Relaxed crystal structures

LaGeS3 (P21/c), relaxed in r2SCAN+rVV10:
{"group": "P2_1/c", "cell": {"a": 6.713, "b": 7.646, "c": 11.149, "beta": 124.33}, "sites": [["La", "4e", 0.2114, 0.1252, 0.252], ["Ge", "4e", 0.1512, 0.6042, 0.0716], ["S", "4e", 0.0731, 0.1795, 0.9316], ["S", "4e", 0.2953, 0.6888, 0.9451], ["S", "4e", 0.4195, 0.0195, 0.7795]]}

NaGaGeS4 (I-4), relaxed in r2SCAN+rVV10:
{"group": "I-4", "cell": {"a": 6.185, "c": 8.632}, "sites": [["Na", "2a", 0, 0, 0], ["Ga", "2b", 0, 0, 0.5], ["Ge", "2c", 0, 0.5, 0.25], ["S", "8g", 0.1974, 0.2424, 0.3613]]}

NaGaGeS4 (P21/c), relaxed in r2SCAN+rVV10:
{"group": "P2_1/c", "cell": {"a": 7.063, "b": 15.196, "c": 6.908, "beta": 113.43}, "sites": [["Na", "4e", 0.2126, 0.8605, 0.6969], ["Ga", "4e", 0.6822, 0.7799, 0.3029], ["Ge", "4e", 0.9395, 0.9194, 0.0794], ["S", "4e", 0.4782, 0.77, 0.481], ["S", "4e", 0.8235, 0.9192, 0.3317], ["S", "4e", 0.9894, 0.7941, -0.049], ["S", "4e", 0.247, -0.0134, 0.1769]]}

BaGa2GeS6 (P1), relaxed in r2SCAN+rVV10:
{"group": "P1", "cell": {"a": 6.192, "b": 6.237, "c": 6.321, "alpha": 99.53, "beta": 101.96, "gamma": 99.29}, "sites": [["Ba", "1a", 0, 0, 0], ["Ga", "1a", 0.1992, 0.4772, 0.5916], ["Ga", "1a", 0.4651, 0.6135, 0.1769], ["Ge", "1a", 0.6155, 0.1889, 0.4532], ["S", "1a", 0.1252, 0.5611, 0.2547], ["S", "1a", 0.2881, 0.1333, 0.5433], ["S", "1a", 0.4296, 0.7471, 0.8632], ["S", "1a", 0.5647, 0.2748, 0.1228], ["S", "1a", 0.7489, 0.8773, 0.4222], ["S", "1a", 0.8787, 0.4182, 0.724]]}

Sr3GeS4 (Pmn21), relaxed in r2SCAN+rVV10:
{"group": "Pmn2_1", "cell": {"a": 11.847, "b": 5.963, "c": 5.966}, "sites": [["Sr", "2a", 0, 0.2444, 0], ["Sr", "4b", 0.2499, 0.249, 0.4967], ["Ge", "2a", 0, 0.7767, 0.4672], ["S", "2a", 0, 0.1764, 0.4975], ["S", "2a", 0, 0.7471, 0.068], ["S", "4b", 0.2487, 0.7496, 0.4949]]}

Sr3GeS4 (R3m), relaxed in r2SCAN+rVV10:
{"group": "R3m", "cell": {"a": 8.471, "c": 10.213}, "sites": [["Sr", "9b", 0.1656, 0.8344, 0.3333], ["Ge", "3a", 0, 0, 0.0264], ["S", "9b", 0.8561, 0.1439, 0.1445], ["S", "3a", 0, 0, 0.5032]]}
